Relaxed structures: Pnma Ca2Sn(100) on P4/nmm NaMgAs(001)

2 cells of Ca2Sn(100) on 5 of NaMgAs(001), with [010] along [120]; the film is strained by +2.4% and −3.2% in the plane and +0.6% along its normal. The learned potential PET-MAD placed the film on the substrate, for up to three pairs of terminations. DFT then relaxed up to 6 Å on each side of the interface, with the rest of the substrate held and the rest of the film rigid, and the same atoms of each slab alone.

The interface (30 As, 48 Ca, 30 Mg, 30 Na and 24 Sn atoms), relaxed in r2SCAN+rVV10:
162
Lattice="4.3654 8.7307 0 -8.7307 4.3654 0 0 0 57.6" pbc="T T F"
Na -4.372 2.186 7.015
Na -0.007 2.186 7.015
Na -4.372 6.552 7.015
Na -0.007 6.552 7.015
Na -4.372 10.917 7.015
As -6.559 4.369 7.936
As -2.193 4.369 7.936
As 2.172 4.369 7.936
As -2.193 8.734 7.936
As 2.172 8.734 7.936
Mg -2.192 2.184 9.495
Mg -4.378 4.365 9.493
Mg -0.012 4.365 9.493
Mg -6.558 6.549 9.495
Mg -2.192 6.549 9.495
Mg 2.173 6.549 9.495
Mg -4.378 8.73 9.493
Mg -0.012 8.73 9.493
Mg 4.353 8.73 9.493
Mg -2.192 10.915 9.495
As -0.008 2.185 11.023
As -4.373 6.55 11.023
As -0.008 6.55 11.023
As -4.373 10.916 11.023
As -0.008 10.916 11.023
Na -6.548 4.365 12.038
Na -2.183 4.365 12.038
Na 2.183 4.365 12.038
Na -2.183 8.731 12.038
Na 2.183 8.731 12.038
Na -4.365 2.183 13.946
Na 0 2.183 13.946
Na -4.365 6.548 13.946
Na 0 6.548 13.946
Na -4.365 10.913 13.946
As -6.548 4.365 14.991
As -2.183 4.365 14.991
As 2.183 4.365 14.991
As -2.183 8.731 14.991
As 2.183 8.731 14.991
Mg 0 0 16.534
Mg -2.183 2.183 16.534
Mg -4.365 4.365 16.534
Mg 0 4.365 16.534
Mg -6.548 6.548 16.534
Mg -2.183 6.548 16.534
Mg 2.183 6.548 16.534
Mg -4.365 8.731 16.534
Mg 0 8.731 16.534
Mg -2.183 10.913 16.534
As -4.365 2.183 18.077
As 0 2.183 18.077
As -4.365 6.548 18.077
As 0 6.548 18.077
As -4.365 10.913 18.077
Na -6.548 4.365 19.122
Na -2.183 4.365 19.122
Na 2.183 4.365 19.122
Na -2.183 8.731 19.122
Na 2.183 8.731 19.122
Na -4.365 2.183 21.03
Na 0 2.183 21.03
Na -4.365 6.548 21.03
Na 0 6.548 21.03
Na -4.365 10.913 21.03
As -2.171 4.343 22.118
As -6.479 4.359 22.078
As 2.147 4.362 22.058
As -2.237 8.743 22.069
As 2.2 8.782 22.068
Mg -8.694 4.368 23.566
Mg -2.195 6.54 23.622
Mg -6.538 6.555 23.574
Mg 2.154 6.556 23.573
Mg -4.438 8.75 23.589
Mg -0.028 8.753 23.554
Mg -2.176 10.916 23.599
Mg -2.149 2.193 23.68
Mg -4.303 4.345 23.664
Mg 0.005 4.359 23.735
As -0.023 6.616 25.027
As -4.379 10.951 25.088
As 0.105 2.099 25.182
As -4.407 6.576 25.184
As -0.008 10.87 25.232
Na 2.022 8.641 26.039
Na -6.264 4.391 26.058
Na -2.58 8.739 26.086
Na -1.767 2.751 27.249
Ca -6.573 7.658 27.197
Na 0.105 6.834 27.744
Ca -4.214 11.705 27.915
Ca -3.333 5.889 28.022
Ca -0.695 10.399 28.271
Sn -5.921 4.54 29.199
Sn -3.586 8.865 29.178
Sn 1.881 8.828 29.294
Sn -0.546 4.543 29.454
Ca 0.155 1.597 30.108
Ca 2.281 5.764 30.169
Ca -3.234 3.294 31.028
Ca -1.139 7.559 31.013
Ca -5.193 6.904 31.419
Ca -3.084 11.32 31.5
Ca 2.219 8.66 32.492
Ca 0.034 4.288 32.599
Sn 0.571 1.295 33.302
Sn -2.701 5.658 33.301
Sn 2.754 5.66 33.302
Sn -0.518 10.024 33.301
Ca -5.405 4.285 34.05
Ca -3.222 8.65 34.05
Ca -2.036 2.614 35.09
Ca 0.146 6.979 35.09
Ca -6.476 7.538 35.489
Ca -4.293 11.904 35.489
Ca -3.102 5.866 36.528
Ca -0.919 10.231 36.528
Sn -5.805 4.488 37.275
Sn -0.349 4.489 37.279
Sn -3.623 8.854 37.275
Sn 1.834 8.854 37.279
Ca 0.172 1.499 38.025
Ca 2.355 5.865 38.025
Ca -3.201 3.175 39.066
Ca -1.018 7.54 39.066
Ca -5.311 6.979 39.466
Ca -3.128 11.344 39.466
Ca 0.052 4.285 40.501
Ca 2.235 8.65 40.501
Sn 0.571 1.295 41.256
Sn -2.701 5.658 41.255
Sn 2.754 5.66 41.256
Sn -0.518 10.024 41.255
Ca -5.405 4.285 42.004
Ca -3.222 8.65 42.004
Ca -2.036 2.614 43.044
Ca 0.146 6.979 43.044
Ca -6.476 7.538 43.443
Ca -4.293 11.904 43.443
Ca -3.102 5.866 44.482
Ca -0.919 10.231 44.482
Sn -5.805 4.488 45.228
Sn -0.349 4.489 45.233
Sn -3.623 8.854 45.228
Sn 1.834 8.854 45.233
Ca 0.185 1.491 45.963
Ca 2.368 5.856 45.963
Ca -3.185 3.182 47.034
Ca -1.002 7.548 47.034
Ca -5.278 6.955 47.515
Ca -3.096 11.321 47.515
Ca 0.199 4.213 48.371
Ca 2.382 8.579 48.371
Sn -8.072 5.62 49.135
Sn -5.889 9.985 49.135
Sn -2.562 5.594 49.496
Sn -0.379 9.959 49.496
Ca -5.444 4.306 50.187
Ca -3.261 8.671 50.187
Ca -2.001 2.584 50.652
Ca 0.181 6.949 50.652

The strained slab of Pnma Ca2Sn(100) alone (48 Ca and 24 Sn atoms), relaxed in r2SCAN+rVV10:
72
Lattice="4.3654 8.7307 0 -8.7307 4.3654 0 0 0 35.84" pbc="T T F"
Ca -6.478 7.562 6.539
Ca -4.296 11.927 6.539
Ca -3.046 5.844 6.988
Ca -0.862 10.21 6.99
Sn -5.923 4.555 7.716
Sn -3.739 8.92 7.716
Sn -0.416 4.531 8.044
Sn 1.768 8.896 8.043
Ca 0.037 1.577 8.792
Ca 2.219 5.942 8.792
Ca -3.221 3.205 9.658
Ca -1.039 7.57 9.657
Ca -5.301 6.974 10.157
Ca -3.118 11.339 10.157
Ca 0.044 4.303 11.206
Ca 2.227 8.668 11.205
Sn 0.585 1.301 11.956
Sn -2.687 5.664 11.956
Sn 2.768 5.666 11.956
Sn -0.504 10.029 11.956
Ca -5.391 4.291 12.705
Ca -3.208 8.656 12.705
Ca -2.022 2.62 13.745
Ca 0.161 6.985 13.745
Ca -6.461 7.544 14.144
Ca -4.279 11.91 14.144
Ca -3.087 5.872 15.182
Ca -0.905 10.237 15.182
Sn -5.791 4.494 15.929
Sn -0.335 4.495 15.934
Sn -3.608 8.86 15.929
Sn 1.848 8.86 15.934
Ca 0.187 1.505 16.679
Ca 2.369 5.871 16.679
Ca -3.187 3.181 17.721
Ca -1.004 7.546 17.721
Ca -5.296 6.985 18.12
Ca -3.114 11.35 18.12
Ca 0.067 4.291 19.156
Ca 2.249 8.656 19.156
Sn 0.585 1.301 19.91
Sn -2.687 5.664 19.909
Sn 2.768 5.666 19.91
Sn -0.504 10.029 19.909
Ca -5.391 4.291 20.659
Ca -3.208 8.656 20.659
Ca -2.022 2.62 21.698
Ca 0.161 6.985 21.698
Ca -6.461 7.544 22.098
Ca -4.279 11.91 22.098
Ca -3.087 5.872 23.136
Ca -0.905 10.237 23.136
Sn -5.791 4.494 23.883
Sn -0.335 4.495 23.888
Sn -3.608 8.86 23.883
Sn 1.848 8.86 23.888
Ca 0.2 1.497 24.618
Ca 2.382 5.862 24.618
Ca -3.171 3.188 25.688
Ca -0.988 7.553 25.688
Ca -5.264 6.961 26.169
Ca -3.081 11.327 26.169
Ca 0.214 4.219 27.026
Ca 2.396 8.585 27.026
Sn -8.057 5.625 27.789
Sn -5.875 9.991 27.789
Sn -2.547 5.6 28.15
Sn -0.365 9.965 28.15
Ca -5.43 4.312 28.841
Ca -3.247 8.677 28.841
Ca -1.987 2.59 29.307
Ca 0.196 6.955 29.307
